Relaxed structures from a DFT study of CH2NH adsorbed on Si-terminated TaSi2(10-12)

They can include metastable forms and reference structures, such as a clean host or a free molecule. Learned potentials proposed many of the starting structures, and made any amorphous part.

A slab (CH3NSi60Ta27), relaxed in rev-vdW-DF2 with the first 45 atoms held:
92
Lattice="14.3049 0 0 -4.6427 10.6756 0 0 0 22.5" pbc="T T F"
Si 10.787 1.638 6
Si 6.519 2.264 6.038
Si -0.298 5.197 6
Si 9.74 5.822 6.038
Si 2.923 8.755 6
Si -1.344 9.381 6.038
Si 13.721 0.529 6.488
Si 2.636 4.087 6.488
Si 5.857 7.646 6.488
Ta 8.317 0.564 6.88
Si 4.068 1.101 6.86
Ta 11.538 4.123 6.88
Si 7.289 4.66 6.86
Ta 0.454 7.681 6.88
Si 10.509 8.218 6.86
Ta 0.257 3.004 7.31
Ta 3.478 6.563 7.31
Ta 6.698 10.121 7.31
Ta 1.67 0.107 7.74
Ta 4.891 3.665 7.74
Ta 8.112 7.224 7.74
Si 9.069 3.049 7.759
Si -2.015 6.607 7.759
Si 1.205 10.166 7.759
Si 12.182 1.921 8.132
Si 1.098 5.48 8.132
Si 4.319 9.038 8.132
Si 6.761 2.045 8.581
Si 2.493 2.671 8.62
Si 9.981 5.604 8.581
Si 5.714 6.229 8.62
Si -1.103 9.162 8.581
Si 8.935 9.788 8.62
Si 9.695 0.936 9.069
Si -1.389 4.494 9.069
Si 1.831 8.053 9.069
Si 0.042 1.508 9.442
Si 3.263 5.067 9.442
Si 6.483 8.625 9.442
Ta 4.291 0.971 9.461
Ta 7.512 4.53 9.461
Ta 10.733 8.088 9.461
Ta 10.536 3.411 9.891
Ta -0.548 6.97 9.891
Ta 2.672 10.528 9.891
Ta 11.956 0.506 10.328
Si 5.049 3.443 10.306
Ta 0.867 4.07 10.297
Si 8.252 6.993 10.289
Ta 4.078 7.629 10.291
Si -2.803 10.567 10.352
Si 8.183 2.32 10.695
Si 11.416 5.875 10.683
Si 0.319 9.43 10.686
Si 9.235 9.585 11.146
Si 2.741 2.494 11.239
Si 12.788 3.061 11.174
Si 5.916 6.021 11.249
Si 1.682 6.636 11.164
Si 4.924 10.176 11.163
Si 5.65 1.347 11.704
Si 8.861 4.881 11.712
Si -2.248 8.49 11.736
Ta 3.51 4.989 12.024
Ta 0.333 1.401 12.072
Ta 6.769 8.516 12.064
Si 10.381 1.943 12.19
Si -0.712 5.518 12.216
Si 2.53 9.05 12.209
Ta 9.725 7.273 12.337
Ta 3.318 0.274 12.442
Ta 6.537 3.782 12.373
Ta 7.915 0.91 12.839
Ta 11.136 4.463 12.822
Ta 0.024 8.063 12.847
Si 1.08 3.924 12.921
Si 4.366 7.427 12.927
Si 12.235 0.305 12.975
Si 4.231 2.705 13.239
Si 7.349 6.162 13.235
Si 9.41 9.456 13.548
Si 12.796 2.684 13.607
Si 8.863 3.304 13.625
Si 1.741 6.304 13.578
Si -2.264 6.883 13.624
Si 5.012 9.869 13.579
Si 1 10.451 13.631
N 1.609 0.703 13.789
H 1.883 1.518 14.345
C -3.688 10.401 14.697
H -2.968 9.718 15.179
H 0.393 0.261 15.483

A slab (CH3NSi60Ta27), relaxed in rev-vdW-DF2 with the first 45 atoms held:
92
Lattice="14.3049 0 0 -4.6427 10.6756 0 0 0 22.5" pbc="T T F"
Si 10.787 1.638 6
Si 6.519 2.264 6.038
Si -0.298 5.197 6
Si 9.74 5.822 6.038
Si 2.923 8.755 6
Si -1.344 9.381 6.038
Si 13.721 0.529 6.488
Si 2.636 4.087 6.488
Si 5.857 7.646 6.488
Ta 8.317 0.564 6.88
Si 4.068 1.101 6.86
Ta 11.538 4.123 6.88
Si 7.289 4.66 6.86
Ta 0.454 7.681 6.88
Si 10.509 8.218 6.86
Ta 0.257 3.004 7.31
Ta 3.478 6.563 7.31
Ta 6.698 10.121 7.31
Ta 1.67 0.107 7.74
Ta 4.891 3.665 7.74
Ta 8.112 7.224 7.74
Si 9.069 3.049 7.759
Si -2.015 6.607 7.759
Si 1.205 10.166 7.759
Si 12.182 1.921 8.132
Si 1.098 5.48 8.132
Si 4.319 9.038 8.132
Si 6.761 2.045 8.581
Si 2.493 2.671 8.62
Si 9.981 5.604 8.581
Si 5.714 6.229 8.62
Si -1.103 9.162 8.581
Si 8.935 9.788 8.62
Si 9.695 0.936 9.069
Si -1.389 4.494 9.069
Si 1.831 8.053 9.069
Si 0.042 1.508 9.442
Si 3.263 5.067 9.442
Si 6.483 8.625 9.442
Ta 4.291 0.971 9.461
Ta 7.512 4.53 9.461
Ta 10.733 8.088 9.461
Ta 10.536 3.411 9.891
Ta -0.548 6.97 9.891
Ta 2.672 10.528 9.891
Ta 11.961 0.509 10.307
Si 5.052 3.444 10.309
Ta 0.863 4.072 10.29
Si 8.262 7 10.296
Ta 4.084 7.633 10.303
Si -2.804 10.569 10.309
Si 8.184 2.322 10.692
Si 11.399 5.881 10.688
Si 0.317 9.432 10.695
Si 2.711 2.469 11.244
Si 12.769 3.078 11.155
Si 5.922 6.016 11.244
Si 1.698 6.649 11.182
Si 4.917 10.203 11.176
Si 9.146 9.559 11.336
Si 5.666 1.37 11.705
Si 8.874 4.917 11.699
Si -2.255 8.459 11.776
Ta 0.289 1.446 12.001
Ta 3.514 4.97 12.029
Ta 6.73 8.524 12.03
Si 10.386 1.916 12.209
Si -0.652 5.459 12.161
Si 2.545 9.037 12.211
Ta 3.359 0.241 12.359
Ta 6.561 3.786 12.376
Ta 9.761 7.287 12.426
Ta 7.917 0.924 12.842
Ta 11.151 4.484 12.822
Si 12.194 0.301 12.94
Si 1.142 3.832 12.922
Si 4.359 7.379 12.948
Ta 0.038 8.031 12.852
Si 4.157 2.668 13.236
Si -3.61 9.992 13.244
Si 7.323 6.212 13.251
Si 12.832 2.711 13.57
Si 8.895 3.332 13.629
Si 1.673 6.207 13.587
Si 4.874 9.745 13.582
Si 1.013 10.419 13.605
Si -2.242 6.843 13.741
N 10.523 7.622 14.523
C -3.898 9.052 14.89
H 10.165 6.992 15.25
H 9.394 9.259 15.275
H -3.161 9.351 15.657

A slab (CH3NSi60Ta27), relaxed in rev-vdW-DF2 with the first 45 atoms held:
92
Lattice="14.3049 0 0 -4.6427 10.6756 0 0 0 22.5" pbc="T T F"
Si 10.787 1.638 6
Si 6.519 2.264 6.038
Si -0.298 5.197 6
Si 9.74 5.822 6.038
Si 2.923 8.755 6
Si -1.344 9.381 6.038
Si 13.721 0.529 6.488
Si 2.636 4.087 6.488
Si 5.857 7.646 6.488
Ta 8.317 0.564 6.88
Si 4.068 1.101 6.86
Ta 11.538 4.123 6.88
Si 7.289 4.66 6.86
Ta 0.454 7.681 6.88
Si 10.509 8.218 6.86
Ta 0.257 3.004 7.31
Ta 3.478 6.563 7.31
Ta 6.698 10.121 7.31
Ta 1.67 0.107 7.74
Ta 4.891 3.665 7.74
Ta 8.112 7.224 7.74
Si 9.069 3.049 7.759
Si -2.015 6.607 7.759
Si 1.205 10.166 7.759
Si 12.182 1.921 8.132
Si 1.098 5.48 8.132
Si 4.319 9.038 8.132
Si 6.761 2.045 8.581
Si 2.493 2.671 8.62
Si 9.981 5.604 8.581
Si 5.714 6.229 8.62
Si -1.103 9.162 8.581
Si 8.935 9.788 8.62
Si 9.695 0.936 9.069
Si -1.389 4.494 9.069
Si 1.831 8.053 9.069
Si 0.042 1.508 9.442
Si 3.263 5.067 9.442
Si 6.483 8.625 9.442
Ta 4.291 0.971 9.461
Ta 7.512 4.53 9.461
Ta 10.733 8.088 9.461
Ta 10.536 3.411 9.891
Ta -0.548 6.97 9.891
Ta 2.672 10.528 9.891
Ta 11.955 0.518 10.305
Si 5.047 3.441 10.309
Ta 0.867 4.064 10.288
Si 8.262 7.001 10.307
Ta 4.084 7.633 10.302
Si -2.804 10.562 10.313
Si 8.18 2.329 10.694
Si 11.4 5.883 10.686
Si 0.318 9.443 10.692
Si 12.769 3.085 11.17
Si 5.921 6.017 11.24
Si 1.704 6.635 11.172
Si 4.912 10.21 11.175
Si 2.705 2.457 11.258
Si 9.13 9.564 11.256
Si 5.651 1.366 11.718
Si 8.864 4.93 11.711
Si -2.225 8.455 11.77
Ta 0.269 1.431 12.014
Ta 3.514 4.96 12.026
Ta 6.717 8.532 12.02
Si 10.388 1.928 12.225
Si -0.658 5.476 12.2
Si 2.554 9.04 12.206
Ta 3.339 0.225 12.389
Ta 6.546 3.794 12.377
Ta 9.746 7.338 12.404
Ta 7.913 0.924 12.838
Ta 11.137 4.492 12.821
Ta 0.081 8.03 12.82
Si 12.183 0.281 12.944
Si 1.118 3.824 12.925
Si 4.36 7.376 12.946
Si 4.145 2.664 13.248
Si 7.318 6.23 13.248
Si -3.664 9.911 13.177
Si 12.764 2.669 13.583
Si 8.881 3.337 13.629
Si 1.676 6.183 13.573
Si 4.862 9.742 13.576
Si 1.018 10.411 13.61
Si -2.23 6.877 13.696
N 10.065 8.598 14.318
H 9.242 8.833 14.886
C -3.141 7.929 15.087
H -2.516 8.651 15.637
H 10.718 7.216 15.797

A slab (CH3NSi60Ta27), relaxed in rev-vdW-DF2 with the first 45 atoms held:
92
Lattice="14.3049 0 0 -4.6427 10.6756 0 0 0 22.5" pbc="T T F"
Si 10.787 1.638 6
Si 6.519 2.264 6.038
Si -0.298 5.197 6
Si 9.74 5.822 6.038
Si 2.923 8.755 6
Si -1.344 9.381 6.038
Si 13.721 0.529 6.488
Si 2.636 4.087 6.488
Si 5.857 7.646 6.488
Ta 8.317 0.564 6.88
Si 4.068 1.101 6.86
Ta 11.538 4.123 6.88
Si 7.289 4.66 6.86
Ta 0.454 7.681 6.88
Si 10.509 8.218 6.86
Ta 0.257 3.004 7.31
Ta 3.478 6.563 7.31
Ta 6.698 10.121 7.31
Ta 1.67 0.107 7.74
Ta 4.891 3.665 7.74
Ta 8.112 7.224 7.74
Si 9.069 3.049 7.759
Si -2.015 6.607 7.759
Si 1.205 10.166 7.759
Si 12.182 1.921 8.132
Si 1.098 5.48 8.132
Si 4.319 9.038 8.132
Si 6.761 2.045 8.581
Si 2.493 2.671 8.62
Si 9.981 5.604 8.581
Si 5.714 6.229 8.62
Si -1.103 9.162 8.581
Si 8.935 9.788 8.62
Si 9.695 0.936 9.069
Si -1.389 4.494 9.069
Si 1.831 8.053 9.069
Si 0.042 1.508 9.442
Si 3.263 5.067 9.442
Si 6.483 8.625 9.442
Ta 4.291 0.971 9.461
Ta 7.512 4.53 9.461
Ta 10.733 8.088 9.461
Ta 10.536 3.411 9.891
Ta -0.548 6.97 9.891
Ta 2.672 10.528 9.891
Ta 11.949 0.494 10.31
Si 5.054 3.452 10.307
Ta 0.864 4.077 10.298
Si 8.254 7.013 10.325
Ta 4.081 7.646 10.318
Si -2.813 10.558 10.306
Si 8.165 2.33 10.687
Si 11.405 5.879 10.69
Si 0.311 9.441 10.694
Si 2.71 2.468 11.243
Si 12.775 3.08 11.172
Si 1.691 6.636 11.161
Si 9.172 9.566 11.237
Si 5.927 6.037 11.269
Si 4.915 10.21 11.257
Si 5.629 1.373 11.709
Si 8.864 4.918 11.708
Si -2.212 8.479 11.714
Ta 0.314 1.423 12.017
Ta 3.506 4.981 12.035
Ta 6.739 8.536 12.018
Si 2.468 9.031 12.142
Si 10.349 1.93 12.242
Si -0.685 5.506 12.19
Ta 3.313 0.233 12.384
Ta 6.543 3.797 12.383
Ta 9.79 7.329 12.38
Ta 7.872 0.924 12.814
Ta 11.13 4.495 12.843
Ta 0.046 8.034 12.839
Si 12.315 0.615 12.915
Si 1.125 3.897 12.926
Si 4.346 7.441 12.969
Si 4.137 2.678 13.231
Si -3.674 9.784 13.244
Si 7.392 6.226 13.254
Si -1.259 2.96 13.609
Si 8.861 3.317 13.641
Si 1.768 6.309 13.576
Si -2.213 6.876 13.63
Si 0.986 10.433 13.612
Si 4.657 9.699 13.771
N 7.325 9.771 13.872
H 8.214 9.404 14.258
C 6.233 9.769 14.881
H 6.309 8.847 15.481
H 6.275 10.645 15.55

A slab (CH3NSi60Ta27), relaxed in rev-vdW-DF2 with the first 45 atoms held:
92
Lattice="14.3049 0 0 -4.6427 10.6756 0 0 0 22.5" pbc="T T F"
Si 10.787 1.638 6
Si 6.519 2.264 6.038
Si -0.298 5.197 6
Si 9.74 5.822 6.038
Si 2.923 8.755 6
Si -1.344 9.381 6.038
Si 13.721 0.529 6.488
Si 2.636 4.087 6.488
Si 5.857 7.646 6.488
Ta 8.317 0.564 6.88
Si 4.068 1.101 6.86
Ta 11.538 4.123 6.88
Si 7.289 4.66 6.86
Ta 0.454 7.681 6.88
Si 10.509 8.218 6.86
Ta 0.257 3.004 7.31
Ta 3.478 6.563 7.31
Ta 6.698 10.121 7.31
Ta 1.67 0.107 7.74
Ta 4.891 3.665 7.74
Ta 8.112 7.224 7.74
Si 9.069 3.049 7.759
Si -2.015 6.607 7.759
Si 1.205 10.166 7.759
Si 12.182 1.921 8.132
Si 1.098 5.48 8.132
Si 4.319 9.038 8.132
Si 6.761 2.045 8.581
Si 2.493 2.671 8.62
Si 9.981 5.604 8.581
Si 5.714 6.229 8.62
Si -1.103 9.162 8.581
Si 8.935 9.788 8.62
Si 9.695 0.936 9.069
Si -1.389 4.494 9.069
Si 1.831 8.053 9.069
Si 0.042 1.508 9.442
Si 3.263 5.067 9.442
Si 6.483 8.625 9.442
Ta 4.291 0.971 9.461
Ta 7.512 4.53 9.461
Ta 10.733 8.088 9.461
Ta 10.536 3.411 9.891
Ta -0.548 6.97 9.891
Ta 2.672 10.528 9.891
Ta 11.944 0.511 10.287
Ta 0.873 4.071 10.326
Si 8.286 7.012 10.312
Ta 4.083 7.629 10.287
Si -2.83 10.565 10.303
Si 5.048 3.44 10.35
Si 8.201 2.304 10.669
Si 11.4 5.882 10.696
Si 0.329 9.428 10.68
Si 2.789 2.472 11.166
Si 12.779 3.075 11.164
Si 5.938 6.046 11.185
Si 1.71 6.602 11.176
Si 4.904 10.2 11.159
Si 9.145 9.581 11.259
Si 5.641 1.353 11.703
Si 8.875 4.922 11.736
Si -2.226 8.457 11.721
Ta 0.31 1.409 12.043
Ta 6.713 8.553 12.012
Ta 3.577 4.944 12.126
Si 10.416 1.92 12.184
Si -0.724 5.518 12.17
Si 2.504 9.068 12.2
Ta 3.302 0.161 12.361
Ta 6.578 3.831 12.386
Ta 9.758 7.346 12.404
Ta 7.901 0.938 12.839
Ta 11.135 4.477 12.845
Ta 0.057 8.015 12.817
Si 12.241 0.317 12.923
Si 4.278 7.496 12.902
Si 1.052 3.891 12.993
Si 7.36 6.304 13.17
Si -3.737 9.739 13.262
Si 2.716 2.302 13.57
Si 12.873 2.756 13.583
Si 8.926 3.255 13.611
Si 1.715 6.248 13.613
Si -2.21 6.868 13.63
Si 4.973 9.859 13.58
Si 0.99 10.428 13.621
N 5.027 4.331 13.768
H 4.738 3.57 14.396
C 6.049 5.178 14.404
H 5.599 6.144 14.712
H 6.536 4.694 15.26
